Relaxed point defects in ZrSn2O6 (P42/mnm)

Each is one defect in a periodic cell, named by the atoms that it adds and removes. Nearby atoms may have rearranged, and its site needn't be the most stable one. Unless it was free, the lattice is the bulk crystal's, which may come from another functional.

One O vacancy (O47Sn16Zr8, charge +2), loosely relaxed in r2SCAN:
71
Lattice="9.6064 0 0 0 9.6064 0 0 0 9.6621" pbc="T T T"
O 1.503 1.503 0.046
O 6.29 1.454 0.014
O 8.122 3.309 0.005
O 1.454 6.291 0.014
O 3.308 8.123 0.005
O 8.152 8.153 0.045
Sn 2.542 2.542 1.48
Sn 7.2 2.402 1.614
O 5.69 3.825 1.628
O 3.824 5.689 1.627
O 8.655 5.727 1.619
Sn 2.402 7.199 1.614
Sn 7.164 7.165 1.594
O 5.727 8.656 1.62
O 3.785 0.94 1.654
O 8.746 0.988 1.694
O 0.941 3.786 1.654
O 0.987 8.745 1.694
O 6.269 1.434 3.205
O 3.273 3.272 3.198
O 8.113 3.369 3.201
Sn 4.795 4.795 3.214
Sn 9.595 4.801 3.221
O 6.236 6.237 3.197
O 1.434 6.269 3.205
O 3.369 8.113 3.201
O 8.06 8.061 3.204
Sn 9.444 9.444 3.225
Sn 4.801 9.595 3.221
O 3.82 0.928 4.8
O 8.758 0.971 4.774
Zr 7.199 2.415 4.83
O 0.928 3.82 4.801
O 5.667 3.848 4.835
O 3.846 5.667 4.834
O 8.669 5.703 4.834
Zr 2.415 7.2 4.829
O 5.703 8.669 4.834
O 0.97 8.759 4.774
Zr 7.144 7.144 4.858
Zr 2.564 2.564 5.001
Sn 0.021 0.022 6.422
O 6.261 1.443 6.446
O 1.48 1.481 6.416
Sn 9.598 4.792 6.435
O 1.443 6.261 6.445
O 8.169 8.17 6.415
Sn 4.791 9.599 6.435
O 8.142 3.334 6.455
O 3.387 3.387 6.549
Sn 4.847 4.848 6.464
O 6.279 6.28 6.502
O 3.335 8.141 6.455
O 3.842 0.936 8.026
O 8.692 0.954 8.031
O 0.937 3.843 8.027
O 5.771 3.871 8.031
O 3.87 5.771 8.032
O 8.674 5.758 8.036
O 0.954 8.693 8.031
O 5.758 8.674 8.037
Sn 2.36 2.36 8.057
Sn 7.198 2.387 8.055
Sn 2.387 7.197 8.055
Sn 7.265 7.265 8.057
O 3.365 3.364 9.544
Zr 4.849 4.847 9.634
O 6.303 6.302 9.628
Zr 0.02 0.018 9.657
Zr 9.581 4.801 9.651
Zr 4.8 9.582 9.651

One Zr vacancy (O48Sn16Zr7, charge -4), loosely relaxed in r2SCAN:
71
Lattice="9.6064 0 0 0 9.6064 0 0 0 9.6621" pbc="T T T"
Zr 4.804 0.003 -0.001
O 1.498 1.503 -0.001
O 6.222 1.526 -0.001
O 3.349 3.351 0
Zr 0.001 4.805 -0.001
Zr 4.804 4.807 -0.001
O 1.524 6.223 0
O 6.26 6.263 -0.001
O 3.386 8.086 -0.001
O 3.864 0.926 1.64
Sn 2.347 2.349 1.57
Sn 7.228 2.382 1.609
O 0.925 3.866 1.641
O 5.753 3.857 1.631
O 8.684 5.746 1.64
O 3.855 5.755 1.632
Sn 2.38 7.229 1.608
Sn 7.261 7.263 1.571
O 5.744 8.685 1.64
O 8.596 1.016 1.777
O 1.012 8.596 1.777
Sn 0.001 0.004 3.129
Sn 4.805 0.003 3.224
O 1.481 1.483 3.235
O 6.186 1.512 3.239
O 3.341 3.342 3.172
O 8.098 3.424 3.239
Sn 0.001 4.805 3.225
Sn 4.805 4.806 3.217
O 1.509 6.188 3.24
O 6.267 6.269 3.172
O 3.421 8.101 3.239
O 8.126 8.13 3.235
O 3.856 0.903 4.83
O 8.689 0.921 4.83
Zr 2.411 2.414 4.831
Zr 7.242 2.369 4.83
O 0.901 3.858 4.831
O 5.721 3.889 4.831
O 3.888 5.723 4.83
O 8.707 5.754 4.83
Zr 2.367 7.243 4.831
Zr 7.197 7.199 4.83
O 0.919 8.691 4.831
O 5.751 8.708 4.831
Sn 4.804 0.003 6.436
O 1.482 1.482 6.427
O 6.186 1.512 6.42
O 8.099 3.423 6.421
Sn 0.001 4.806 6.436
Sn 4.804 4.806 6.444
O 1.51 6.188 6.421
O 3.421 8.101 6.422
O 8.128 8.129 6.425
Sn 0.001 0.003 6.532
O 3.341 3.343 6.489
O 6.267 6.269 6.488
O 8.594 1.013 7.884
O 1.011 8.595 7.884
O 3.864 0.926 8.021
O 0.925 3.866 8.021
O 5.753 3.857 8.03
O 8.684 5.746 8.021
O 3.855 5.755 8.029
O 5.745 8.686 8.021
Sn 2.348 2.349 8.091
Sn 7.227 2.382 8.052
Sn 2.38 7.229 8.052
Sn 7.261 7.263 8.089
O 8.084 3.388 9.661
O 8.108 8.109 9.661

One Zr vacancy (O48Sn16Zr7, charge -3, atomic moments summing to 0.8 μB), loosely relaxed in r2SCAN:
71
Lattice="9.6064 0 0 0 9.6064 0 0 0 9.6621" pbc="T T T"
Zr 4.804 0.003 -0.001
O 1.483 1.486 0
O 6.227 1.522 -0.001
O 3.339 3.341 -0.001
Zr 0.001 4.807 -0.001
Zr 4.804 4.806 -0.001
O 1.521 6.228 0
O 6.268 6.271 -0.001
O 3.382 8.089 0
O 3.858 0.928 1.635
Sn 2.356 2.359 1.58
Sn 7.22 2.39 1.604
O 0.925 3.86 1.636
O 5.75 3.86 1.631
O 3.858 5.752 1.631
O 8.682 5.752 1.635
Sn 2.389 7.221 1.604
Sn 7.251 7.253 1.579
O 5.749 8.685 1.636
O 8.606 1.005 1.748
O 1.004 8.606 1.75
Sn 0.001 0.003 3.14
Sn 4.804 0.003 3.223
O 1.476 1.476 3.227
O 6.201 1.501 3.229
O 3.34 3.342 3.177
O 8.108 3.409 3.229
Sn 0.001 4.806 3.223
Sn 4.805 4.805 3.219
O 1.5 6.203 3.229
O 6.268 6.27 3.177
O 3.407 8.111 3.229
O 8.134 8.135 3.226
O 3.86 0.906 4.831
O 8.69 0.92 4.831
Zr 2.411 2.414 4.831
Zr 7.238 2.373 4.83
O 0.903 3.861 4.83
O 5.723 3.887 4.831
O 3.886 5.724 4.83
O 8.704 5.75 4.831
Zr 2.372 7.239 4.83
Zr 7.197 7.2 4.83
O 0.919 8.691 4.83
O 5.748 8.707 4.83
Sn 4.804 0.003 6.438
O 1.473 1.479 6.435
O 6.202 1.501 6.432
O 8.109 3.408 6.432
Sn 0.001 4.806 6.438
Sn 4.804 4.806 6.442
O 1.501 6.202 6.431
O 3.408 8.11 6.431
O 8.131 8.137 6.434
Sn 0.003 0.001 6.52
O 3.34 3.342 6.484
O 6.268 6.27 6.483
O 8.604 1.005 7.911
O 1.003 8.605 7.91
O 3.858 0.928 8.025
O 0.925 3.86 8.026
O 5.749 3.861 8.03
O 3.858 5.752 8.03
O 8.682 5.752 8.025
O 5.75 8.685 8.026
Sn 2.357 2.359 8.082
Sn 7.218 2.392 8.057
Sn 2.387 7.222 8.056
Sn 7.251 7.253 8.081
O 8.088 3.383 9.661
O 8.125 8.127 9.661

One Sn vacancy (O48Sn15Zr8, charge -4), loosely relaxed in r2SCAN:
71
Lattice="9.6064 0 0 0 9.6064 0 0 0 9.6621" pbc="T T T"
O 3.33 3.332 -0.001
Zr 0.001 0 0.227
O 8.553 1.058 1.453
O 1.055 8.551 1.453
O 3.877 0.94 1.607
Sn 2.399 2.399 1.612
Sn 7.177 2.432 1.586
O 0.939 3.876 1.608
O 5.734 3.874 1.62
O 3.875 5.736 1.62
O 8.669 5.732 1.607
Sn 2.43 7.179 1.586
Sn 7.208 7.208 1.611
O 5.731 8.668 1.608
Sn 4.803 0.001 3.212
O 1.528 1.528 3.165
O 6.216 1.485 3.187
O 3.368 3.369 3.199
O 8.122 3.393 3.188
Sn 0.001 4.804 3.212
O 1.486 6.215 3.187
O 6.241 6.239 3.2
O 3.392 8.124 3.188
O 8.079 8.082 3.163
Sn 4.804 4.804 3.258
O 3.855 0.884 4.827
Zr 2.285 2.286 4.764
Zr 7.281 2.327 4.804
O 0.882 3.855 4.827
O 5.738 3.868 4.843
O 3.87 5.739 4.843
O 8.727 5.755 4.826
Zr 2.327 7.281 4.804
Zr 7.324 7.324 4.763
O 5.753 8.727 4.827
O 8.611 0.997 5.1
O 0.995 8.61 5.1
Sn 4.804 0.002 6.435
Sn 0.001 4.804 6.434
Sn 4.804 4.804 6.416
O 6.266 6.265 6.45
Sn 0.001 0.002 6.503
O 1.474 1.472 6.494
O 6.189 1.507 6.472
O 3.343 3.344 6.451
O 8.102 3.42 6.472
O 1.507 6.189 6.473
O 3.418 8.103 6.472
O 8.136 8.136 6.495
O 3.836 0.917 8.029
Sn 2.414 2.414 8.039
Sn 7.221 2.388 8.035
O 0.914 3.834 8.028
O 5.741 3.867 8.034
O 3.868 5.742 8.033
O 8.693 5.773 8.028
Sn 2.388 7.221 8.036
Sn 7.194 7.194 8.038
O 5.773 8.693 8.028
O 8.662 0.948 8.091
O 0.947 8.661 8.09
O 1.505 1.505 9.646
O 6.187 1.55 9.62
O 8.058 3.423 9.62
Zr 0.002 4.804 9.65
Zr 4.804 4.805 9.641
O 1.552 6.184 9.62
O 3.423 8.059 9.621
O 8.102 8.104 9.646
Zr 4.805 0.001 9.65
O 6.277 6.277 9.661

One Sn vacancy (O48Sn15Zr8, charge -3, atomic moments summing to 0.8 μB), loosely relaxed in r2SCAN:
71
Lattice="9.6064 0 0 0 9.6064 0 0 0 9.6621" pbc="T T T"
Zr 9.605 0.003 0.211
O 8.552 1.059 1.455
O 1.054 8.552 1.461
O 3.876 0.941 1.609
Sn 2.405 2.405 1.609
Sn 7.168 2.441 1.588
O 0.942 3.876 1.61
O 5.731 3.878 1.622
O 3.878 5.732 1.622
O 8.668 5.733 1.609
Sn 2.44 7.168 1.589
Sn 7.203 7.202 1.609
O 5.731 8.666 1.61
Sn 4.804 0.002 3.212
O 1.524 1.52 3.159
O 6.221 1.482 3.187
O 3.366 3.367 3.203
O 8.125 3.388 3.187
Sn 0.001 4.804 3.212
O 1.485 6.219 3.187
O 6.243 6.242 3.204
O 3.388 8.124 3.187
O 8.089 8.086 3.157
Sn 4.804 4.805 3.258
O 3.855 0.885 4.825
Zr 2.289 2.29 4.767
Zr 7.274 2.335 4.801
O 0.884 3.855 4.825
O 5.738 3.87 4.842
O 3.87 5.738 4.844
O 8.725 5.755 4.825
Zr 2.336 7.273 4.802
Zr 7.319 7.32 4.766
O 5.753 8.724 4.825
O 8.616 0.993 5.095
O 0.993 8.614 5.096
Sn 4.804 0.002 6.434
O 3.342 3.344 6.449
Sn 0 4.804 6.433
Sn 4.805 4.804 6.419
O 6.265 6.266 6.448
Sn 0.001 0.002 6.508
O 1.47 1.47 6.494
O 6.196 1.502 6.468
O 8.106 3.413 6.468
O 1.499 6.198 6.47
O 3.409 8.11 6.469
O 8.138 8.139 6.494
O 3.839 0.918 8.028
Sn 2.417 2.416 8.039
Sn 7.219 2.39 8.036
O 0.916 3.835 8.028
O 5.743 3.865 8.033
O 3.865 5.745 8.032
O 8.691 5.77 8.028
Sn 2.389 7.22 8.037
Sn 7.193 7.191 8.038
O 5.772 8.691 8.028
O 8.661 0.948 8.092
O 0.947 8.662 8.093
O 1.501 1.499 9.648
O 6.195 1.546 9.625
O 8.062 3.414 9.625
Zr 4.804 4.804 9.639
O 1.545 6.196 9.626
O 3.412 8.065 9.627
O 8.108 8.108 9.647
Zr 4.806 0.001 9.651
O 3.329 3.332 9.659
Zr 0.002 4.804 9.651
O 6.277 6.278 9.659

One interstitial O atom (O49Sn16Zr8, charge -2), loosely relaxed in r2SCAN:
73
Lattice="9.6064 0 0 0 9.6064 0 0 0 9.6621" pbc="T T T"
Zr 4.516 0.073 0.007
Zr 0.26 0.239 0
O 2.395 0.752 0.029
O 6.221 1.437 -0.001
O 7.938 3.396 0.001
O 6.318 6.292 0
O 8.23 8.208 -0.001
O 8.668 0.919 1.628
Sn 7.151 2.332 1.602
Sn 2.402 2.364 1.566
O 5.714 3.822 1.644
O 3.846 5.694 1.642
O 8.712 5.727 1.589
Sn 2.353 7.13 1.598
Sn 7.292 7.262 1.565
O 0.932 8.639 1.629
O 5.754 8.681 1.594
O 4.06 1.096 1.78
O 1.102 3.998 1.767
O 8.17 3.343 3.134
O 6.282 6.256 3.145
O 3.364 8.152 3.131
O 1.468 1.438 3.151
Sn 4.803 4.782 3.221
Sn 0.01 4.853 3.218
Sn 4.886 9.589 3.226
Sn 9.604 9.583 3.214
O 6.362 1.427 3.291
O 3.35 3.331 3.26
O 1.457 6.326 3.285
O 8.154 8.133 3.257
O 3.869 0.85 4.832
O 8.762 0.961 4.831
Zr 2.396 2.372 4.831
Zr 7.34 2.487 4.832
O 0.875 3.845 4.829
O 5.797 3.923 4.83
O 8.627 5.671 4.826
O 3.947 5.775 4.83
Zr 7.137 7.11 4.83
Zr 2.51 7.317 4.828
O 5.697 8.6 4.835
O 0.982 8.738 4.83
O 6.351 1.432 6.375
O 3.354 3.327 6.4
Sn 4.804 4.781 6.439
Sn 0.007 4.861 6.435
O 1.451 6.337 6.372
O 8.158 8.129 6.404
Sn 4.878 9.591 6.442
Sn 9.605 9.582 6.446
O 1.464 1.442 6.509
O 8.175 3.342 6.53
O 6.282 6.257 6.516
O 3.366 8.146 6.526
O 4.025 1.077 7.892
O 1.115 4.026 7.882
O 8.659 0.908 8.03
O 5.715 3.822 8.018
O 3.848 5.694 8.017
O 0.946 8.65 8.034
Sn 7.154 2.331 8.061
Sn 2.391 2.374 8.094
O 8.707 5.73 8.067
Sn 2.355 7.128 8.06
Sn 7.287 7.265 8.096
O 5.753 8.685 8.071
O 0.764 2.36 9.634
O 3.342 3.327 9.66
Zr 0.097 4.489 9.654
Zr 4.854 4.828 9.661
O 1.462 6.194 9.661
O 3.415 7.919 9.66

One interstitial O atom (O49Sn16Zr8, charge -1, atomic moments summing to 0.9 μB), loosely relaxed in r2SCAN:
73
Lattice="9.6064 0 0 0 9.6064 0 0 0 9.6621" pbc="T T T"
O 3.33 3.293 0.002
O 8.061 3.335 0.003
Zr 0.094 4.604 0.038
Zr 4.846 4.819 -0.001
O 1.485 6.224 0.001
O 6.31 6.287 -0.001
O 0.838 2.149 0.331
Sn 7.184 2.344 1.605
O 5.738 3.832 1.631
O 3.854 5.705 1.634
O 8.69 5.747 1.595
Sn 2.381 7.156 1.61
Sn 7.255 7.266 1.574
O 0.979 8.679 1.632
O 5.743 8.709 1.573
O 8.583 0.838 1.657
O 3.884 1.008 1.689
Sn 2.412 2.465 1.658
O 1.113 4.086 1.778
O 8.19 3.343 3.143
O 6.286 6.268 3.15
Sn 4.839 0.003 3.198
O 1.459 1.467 3.199
Sn 4.833 4.803 3.222
Sn 9.6 4.883 3.247
O 3.374 8.141 3.156
O 8.175 8.112 3.242
Sn 0.004 9.589 3.222
O 6.285 1.47 3.256
O 3.389 3.344 3.264
O 1.446 6.349 3.274
O 3.885 0.877 4.825
O 8.738 0.946 4.828
Zr 2.394 2.372 4.838
Zr 7.307 2.464 4.822
O 0.898 3.861 4.835
O 5.797 3.928 4.836
O 3.952 5.776 4.828
Zr 7.169 7.148 4.83
Zr 2.486 7.283 4.839
O 5.712 8.624 4.794
O 0.967 8.714 4.832
O 8.646 5.69 4.865
O 6.377 1.42 6.385
O 3.359 3.365 6.41
Sn 4.822 4.808 6.442
O 1.495 6.258 6.402
O 8.128 8.156 6.417
Sn 0.002 9.586 6.438
Sn 4.905 9.58 6.412
O 1.486 1.434 6.47
O 8.166 3.35 6.505
Sn 0.025 4.816 6.46
O 6.288 6.264 6.51
O 3.364 8.17 6.517
O 4.119 1.104 7.877
O 8.706 0.955 8.033
Sn 2.473 2.38 8.023
O 5.735 3.833 8.027
O 1.03 3.867 7.973
O 3.854 5.712 8.033
O 0.848 8.542 7.997
Sn 7.181 2.354 8.052
O 8.729 5.724 8.085
Sn 2.368 7.158 8.053
Sn 7.283 7.235 8.085
O 5.765 8.669 8.066
O 2.195 0.748 9.301
Zr 4.613 0.078 9.618
Zr 0.152 0.117 9.66
O 6.245 1.463 9.661
O 3.369 8.024 9.657
O 8.201 8.181 9.661

One interstitial Zr atom (O48Sn16Zr9, charge +4), loosely relaxed in r2SCAN:
73
Lattice="9.6064 0 0 0 9.6064 0 0 0 9.6621" pbc="T T T"
O 1.563 1.379 0.123
O 3.241 8.223 0.125
Zr 2.401 9.605 1.417
O 4.085 1.091 1.582
Sn 7.182 2.441 1.616
Sn 2.545 2.838 1.643
O 5.678 3.801 1.594
O 0.963 4.016 1.642
O 3.843 5.587 1.642
O 8.733 5.802 1.594
Sn 2.261 6.765 1.643
Sn 7.229 7.163 1.617
O 0.718 8.515 1.583
O 8.688 1.002 1.662
O 5.721 8.602 1.662
O 1.636 1.333 2.952
O 3.169 8.269 2.951
O 6.38 1.436 3.23
O 8.098 3.398 3.165
O 6.313 6.206 3.165
O 8.029 8.168 3.231
Sn 4.975 0.01 3.257
O 3.379 3.391 3.343
Sn 4.885 4.781 3.253
Sn 9.525 4.822 3.253
O 1.424 6.214 3.343
Sn 9.435 9.594 3.257
O 3.855 0.867 4.754
Zr 2.329 2.306 4.845
O 0.86 3.77 4.787
O 3.944 5.834 4.786
Zr 2.474 7.298 4.845
O 0.947 8.735 4.754
O 8.795 1.033 4.856
Zr 7.254 2.478 4.864
O 5.73 3.886 4.866
O 8.68 5.718 4.865
Zr 7.156 7.126 4.864
O 5.615 8.57 4.856
Sn 4.766 0.049 6.42
O 6.259 1.454 6.413
O 3.306 3.312 6.405
Sn 0.082 4.793 6.419
Sn 4.721 4.811 6.42
O 1.497 6.293 6.406
O 8.151 8.149 6.412
Sn 0.037 9.555 6.42
O 1.549 1.351 6.513
O 8.145 3.423 6.473
O 6.265 6.181 6.473
O 3.254 8.252 6.512
O 8.665 1.038 7.893
O 5.745 8.565 7.893
Sn 7.174 2.464 7.984
O 0.941 3.78 8.035
O 5.674 3.823 8.01
O 3.861 5.823 8.036
O 8.737 5.781 8.01
Sn 7.236 7.139 7.984
O 3.957 0.928 8.145
Sn 2.448 2.353 8.05
Sn 2.355 7.251 8.051
O 0.846 8.675 8.145
Zr 9.241 0.129 9.549
Zr 5.169 9.476 9.548
O 6.505 1.359 9.626
O 8.088 3.33 9.644
O 3.308 3.398 9.577
Zr 4.87 4.839 9.591
Zr 9.541 4.763 9.591
O 1.495 6.205 9.577
O 6.323 6.273 9.645
O 7.902 8.247 9.626

One interstitial Zr atom (O48Sn16Zr9, charge +3, atomic moments summing to 0.8 μB), loosely relaxed in r2SCAN:
73
Lattice="9.6064 0 0 0 9.6064 0 0 0 9.6621" pbc="T T T"
O 1.603 1.31 0.166
Zr 2.448 9.177 1.53
O 3.983 1.001 1.585
Sn 7.147 2.444 1.604
Sn 2.509 2.615 1.604
O 5.694 3.816 1.588
O 1.134 4.177 1.641
O 3.928 5.623 1.632
O 8.788 5.827 1.602
Sn 2.08 6.303 1.623
Sn 7.241 7.198 1.611
O 0.55 8.647 1.578
O 8.64 1.074 1.658
O 5.738 8.641 1.659
O 1.605 1.285 2.989
O 8.097 3.39 3.149
O 6.353 1.482 3.234
Sn 4.879 4.775 3.241
O 6.342 6.196 3.157
O 8.027 8.195 3.239
O 3.313 8.352 3.181
Sn 4.985 0.036 3.279
Sn 9.417 0.056 3.253
O 3.354 3.374 3.267
Sn 9.487 4.8 3.288
O 1.379 6.162 3.49
O 3.931 0.971 4.791
Zr 2.367 2.33 4.834
O 0.829 3.733 4.796
O 3.949 5.832 4.773
Zr 2.466 7.309 4.83
O 0.917 8.736 4.751
O 8.757 1.039 4.874
Zr 7.249 2.494 4.878
O 5.719 3.891 4.861
O 8.641 5.69 4.893
Zr 7.158 7.142 4.859
O 5.687 8.633 4.879
Sn 4.785 0.069 6.421
O 6.279 1.474 6.41
O 3.277 3.364 6.415
Sn 0.099 4.792 6.423
Sn 4.724 4.832 6.416
O 1.505 6.286 6.42
O 8.168 8.142 6.417
Sn 0.036 9.565 6.424
O 1.555 1.357 6.492
O 8.142 3.435 6.478
O 6.252 6.217 6.474
O 3.276 8.27 6.478
O 8.66 1.041 7.903
O 5.767 8.611 7.898
Sn 7.174 2.461 7.984
O 0.897 3.722 8.042
O 5.691 3.84 7.997
O 3.889 5.843 8.03
O 8.696 5.764 7.992
Sn 7.232 7.173 7.991
Sn 2.382 7.288 8.026
O 3.992 0.999 8.088
Sn 2.445 2.339 8.057
O 0.856 8.693 8.13
O 1.467 6.132 9.397
Zr 9.489 4.767 9.543
Zr 5.12 9.508 9.548
Zr 9.308 0.168 9.583
O 6.425 1.429 9.617
O 8.103 3.312 9.65
O 3.295 3.394 9.597
Zr 4.86 4.841 9.579
O 6.354 6.263 9.649
O 3.324 8.316 9.594
O 7.931 8.265 9.619

One interstitial Sn atom (O48Sn17Zr8, charge +4), relaxed in r2SCAN:
73
Lattice="9.6064 0 0 0 9.6064 0 0 0 9.6621" pbc="T T T"
O 1.587 1.389 0.191
O 3.205 8.238 0.192
Sn 2.397 0.012 1.55
O 4.042 1.102 1.609
Sn 7.176 2.445 1.621
Sn 2.526 2.843 1.623
O 5.69 3.828 1.61
O 0.961 4.038 1.641
O 3.829 5.585 1.641
O 8.708 5.799 1.609
Sn 2.266 6.785 1.623
Sn 7.221 7.183 1.621
O 0.753 8.526 1.61
O 8.659 0.988 1.658
O 5.739 8.641 1.66
O 1.597 1.338 2.97
O 3.194 8.29 2.971
O 6.357 1.463 3.238
O 8.107 3.389 3.175
O 6.29 6.238 3.174
O 8.043 8.163 3.237
Sn 4.986 0.008 3.273
Sn 9.413 0.012 3.271
O 3.371 3.395 3.327
Sn 4.872 4.8 3.258
Sn 9.528 4.826 3.257
O 1.42 6.232 3.326
O 3.858 0.878 4.763
O 0.87 3.782 4.793
O 3.924 5.844 4.794
O 0.936 8.75 4.762
O 8.756 1.033 4.871
Zr 2.36 2.338 4.86
Zr 7.236 2.496 4.874
O 5.725 3.914 4.875
O 8.675 5.71 4.874
Zr 7.163 7.128 4.873
Zr 2.431 7.286 4.86
O 5.646 8.594 4.872
Sn 4.767 0.046 6.426
O 6.242 1.47 6.427
O 3.31 3.332 6.422
Sn 0.074 4.782 6.432
Sn 4.72 4.842 6.433
O 1.484 6.293 6.422
O 8.159 8.154 6.425
Sn 0.025 9.58 6.426
O 1.528 1.382 6.51
O 8.144 3.408 6.488
O 6.255 6.217 6.488
O 3.266 8.242 6.51
O 8.648 1.023 7.932
O 5.753 8.602 7.932
Sn 7.162 2.457 8.004
O 5.686 3.851 8.01
O 8.715 5.773 8.009
Sn 7.241 7.167 8.003
O 3.919 0.921 8.131
Sn 2.441 2.356 8.062
O 0.933 3.776 8.058
O 3.861 5.849 8.058
Sn 2.354 7.268 8.063
O 0.875 8.703 8.13
Zr 9.303 0.122 9.567
O 6.415 1.404 9.644
O 3.323 3.407 9.57
Zr 4.883 4.844 9.601
Zr 9.518 4.782 9.601
O 1.469 6.219 9.571
O 7.984 8.221 9.643
Zr 5.097 9.505 9.568
O 8.089 3.319 9.653
O 6.307 6.31 9.653

One interstitial Sn atom (O48Sn17Zr8, charge +2), loosely relaxed in r2SCAN:
73
Lattice="9.6064 0 0 0 9.6064 0 0 0 9.6621" pbc="T T T"
O 1.515 1.507 0.047
O 8.152 8.116 0.049
O 8.55 1.066 1.324
O 1.151 8.555 1.319
Sn 7.201 2.567 1.49
Sn 2.481 7.041 1.491
O 3.934 0.978 1.649
Sn 2.52 2.518 1.569
O 1.021 3.929 1.618
O 5.723 3.864 1.614
O 3.941 5.723 1.622
O 8.662 5.684 1.606
Sn 7.157 7.082 1.559
O 5.736 8.622 1.648
Sn 8.37 0.287 3.2
O 6.547 1.283 3.178
O 1.659 1.648 3.189
O 8.19 3.291 3.171
O 3.417 3.407 3.202
Sn 0.03 4.806 3.195
Sn 4.835 4.796 3.211
O 6.269 6.173 3.185
O 1.475 6.331 3.166
O 7.979 7.961 3.193
O 3.137 8.307 3.181
Sn 1.298 9.314 3.197
Sn 4.835 9.6 3.214
O 3.926 0.945 4.788
O 5.714 3.894 4.84
O 1.009 3.973 4.821
O 3.975 5.725 4.835
O 8.672 5.657 4.819
O 5.742 8.657 4.795
Zr 2.5 2.517 4.887
Zr 7.241 2.597 4.935
Zr 2.421 6.988 4.934
Zr 7.14 7.071 4.886
O 8.56 1.013 5.09
O 1.138 8.603 5.085
O 1.488 1.487 6.404
O 6.197 1.537 6.428
O 3.465 8.066 6.426
O 8.189 8.104 6.395
Sn 4.828 9.604 6.422
O 3.403 3.358 6.512
O 8.156 3.401 6.511
Sn 0.024 4.808 6.456
Sn 4.835 4.798 6.483
O 1.508 6.206 6.519
O 6.272 6.236 6.528
Sn 0.035 9.597 6.455
O 3.828 0.874 8.02
O 8.668 0.92 8.01
Sn 7.202 2.349 8.041
O 0.952 3.813 8.007
O 5.787 3.849 8.029
O 3.875 5.744 8.019
O 8.724 5.792 8.024
Sn 2.472 7.26 8.041
O 1.002 8.681 8.014
O 5.844 8.731 8.012
Sn 2.402 2.356 8.053
Sn 7.278 7.252 8.052
Zr 0.039 0.007 9.62
O 6.218 1.548 9.644
O 3.374 3.337 9.595
O 8.117 3.401 9.559
Zr 0.047 4.793 9.615
Zr 4.835 4.809 9.582
O 1.56 6.206 9.562
O 6.288 6.28 9.592
O 3.47 8.045 9.642
Zr 4.845 9.598 9.637

One interstitial Sn atom (O48Sn17Zr8, charge +3, atomic moments summing to 0.9 μB), loosely relaxed in r2SCAN:
73
Lattice="9.6064 0 0 0 9.6064 0 0 0 9.6621" pbc="T T T"
O 1.551 1.471 0.048
O 6.134 1.559 0.013
O 3.359 8.082 0.013
O 8.24 8.058 0.029
O 8.585 1.03 1.316
Sn 7.204 2.505 1.521
Sn 2.415 7.021 1.52
O 5.779 8.648 1.519
Sn 2.438 2.588 1.55
O 0.969 3.968 1.566
O 3.873 5.659 1.569
O 8.605 5.679 1.639
Sn 7.18 7.132 1.562
O 5.776 3.894 1.653
O 1.161 8.712 1.677
O 3.689 0.784 1.845
Sn 8.842 0.294 3.185
O 6.577 1.292 3.164
O 1.399 1.789 3.203
O 8.206 3.256 3.194
O 3.435 3.369 3.153
Sn 9.588 4.775 3.189
Sn 4.836 4.852 3.199
O 1.444 6.25 3.151
O 6.208 6.313 3.209
O 3.424 8.021 3.212
O 7.999 8.098 3.175
Sn 5.099 9.502 3.196
Sn 2.144 9.579 3.265
O 3.733 0.794 4.617
O 5.713 3.909 4.817
O 1.028 4.04 4.842
O 3.821 5.594 4.847
O 8.666 5.655 4.818
O 1.106 8.707 4.81
Zr 7.176 2.511 4.905
Zr 2.537 2.695 4.895
Zr 2.294 6.908 4.917
Zr 7.245 7.144 4.882
O 5.793 8.694 4.882
O 8.569 0.967 5.061
O 1.507 1.535 6.348
Sn 0.091 0.02 6.429
O 6.13 1.491 6.417
O 3.385 8.033 6.378
O 8.249 8.12 6.428
Sn 4.745 9.562 6.41
O 8.148 3.318 6.48
O 3.434 3.351 6.549
Sn 4.859 4.837 6.476
Sn 9.566 4.769 6.474
O 6.245 6.316 6.474
O 1.398 6.238 6.554
O 3.772 0.856 7.972
Sn 7.186 2.295 8.043
Sn 2.371 2.37 8.048
O 0.937 3.837 8.047
O 5.814 3.853 7.989
O 8.622 5.755 7.991
Sn 2.46 7.217 8.046
Sn 7.244 7.283 8.05
O 1.059 8.727 7.981
O 8.695 0.896 8.05
O 3.869 5.73 8.055
O 5.764 8.723 8.052
Zr 4.733 0.022 9.621
O 3.432 3.255 9.601
O 8.074 3.371 9.571
Zr 4.897 4.76 9.595
Zr 9.535 4.84 9.605
O 1.41 6.325 9.584
O 6.296 6.288 9.602
Zr 0.107 9.544 9.645
